Relaxed structures from a DFT study of these cases:
- a full inhibitor layer of trichloro(propyl)silane (bound by Si(nPr)Cl3 + H* → SiC3H7Cl2* + HCl) on methylated amorphous SiO2 (a model of SiOCH), with 2.8 Si-CH3 and 1.4 OH per nm²
- an inhibitor layer of trichloro(propyl)silane (bound by Si(nPr)Cl3 + H* → SiC3H7Cl2* + HCl) on methylated amorphous SiO2 (a model of SiOCH), with 2.8 Si-CH3 and 1.4 OH per nm²

They can include metastable forms and reference structures, such as a clean host or a free molecule. Learned potentials proposed many of the starting structures, and made any amorphous part.

A slab (C4H20O56Si29), relaxed in r2SCAN+rVV10 with the first 34 atoms held:
109
Lattice="12.0481 0 0 -0.1842 12.0409 0 0 0 30" pbc="T T F"
H 6.495 8.504 6
H 1.397 2.37 6.221
H 5.891 4.253 6.189
H 11.44 11.547 6.235
O 0.269 11.591 6.618
O 0.771 2.226 6.933
O 8.161 3.645 7.092
H 10.633 4.226 7.212
Si 6.606 3.958 7.436
Si 6.571 8.685 7.449
Si 0.771 0.764 7.654
O 7.192 10.182 7.744
H 2.94 4.14 7.884
Si 9.444 3.98 8.027
O 5.941 2.668 8.148
O 7.549 7.546 8.092
O 5.076 8.57 8.086
O 2.237 0.405 8.21
O 6.488 5.182 8.481
O 9.145 0.083 8.704
O 11.695 0.874 8.784
O 9.067 5.368 8.81
O 3.884 10.753 8.875
O 9.703 2.679 8.951
Si 7.654 6.183 8.968
Si 7.948 10.878 9.001
Si 3.326 0.06 9.346
Si 10.2 1.178 9.301
Si 4.285 9.267 9.312
O 8.806 9.659 9.647
O 2.968 8.441 9.835
O 6.863 11.426 10.101
O 5.329 9.28 10.562
O 2.308 11.819 10.685
Si 3.013 4.297 9.331
O 3.008 5.892 9.47
O 4.473 1.164 9.663
Si 5.366 2.515 9.669
O 4.382 3.745 9.989
O 1.8 3.595 10.151
O 7.307 6.465 10.516
Si 2.849 7.024 10.581
O 6.538 2.631 10.806
O 10.324 1.085 10.904
Si 9.202 9.483 11.212
O 1.408 6.795 11.293
O 10.681 10.031 11.478
O 11.729 3.253 11.551
O 4.137 7.031 11.581
Si 1.3 3.314 11.668
O 9.019 7.97 11.72
Si 7.091 11.468 11.715
Si 10.467 2.326 11.934
O 9.043 3.152 11.876
Si 4.969 8.401 11.918
Si 7.576 2.415 12.036
Si 7.675 7.093 11.952
Si 2.009 0.294 12.133
O 7.929 0.849 12.061
O 8.18 10.357 12.097
O 1.971 1.928 12.215
O 0.319 11.831 12.338
O 6.409 7.967 12.517
O 1.689 4.574 12.643
O 5.862 11.263 12.743
Si 1.16 6.12 12.755
Si 11.439 10.601 12.782
O 3.973 9.246 12.866
O 8.004 5.965 13.035
O 0.28 9.35 13.28
O 2.739 11.617 13.262
O 10.761 1.801 13.421
O 11.701 6.125 13.359
O 7.064 2.765 13.534
H 9.212 3.891 13.74
O 1.936 7.168 13.744
O 10.421 11.23 13.898
Si 3.356 10.278 13.956
Si 1.137 8.474 14.346
Si 5.963 11.25 14.41
Si 10.303 0.689 14.505
O 9.167 4.278 14.624
Si 8.501 5.772 14.576
H 7.059 9.122 14.715
H 8.277 10.388 14.72
O 8.761 1.016 14.823
O 6.212 0.734 14.922
Si 7.366 1.871 14.905
Si 11.302 6.478 14.94
O 2.26 9.503 14.88
O 4.532 10.709 14.949
O 9.712 6.806 14.957
C 7.273 10.137 15.052
H 6.231 5.465 15.435
O 0.061 7.855 15.382
C 7.1 6.055 15.727
H 6.817 7.109 15.694
H 11.437 4.163 15.765
O 11.117 0.874 15.891
H 11.902 0.346 16.039
H 0.885 5.069 16.07
C 11.842 5.129 16.065
H 7.248 10.15 16.144
C 7.229 2.774 16.494
H 6.308 3.354 16.547
H 8.077 3.424 16.687
H 7.356 5.815 16.759
H 11.523 5.333 17.09
H 7.185 2.016 17.279
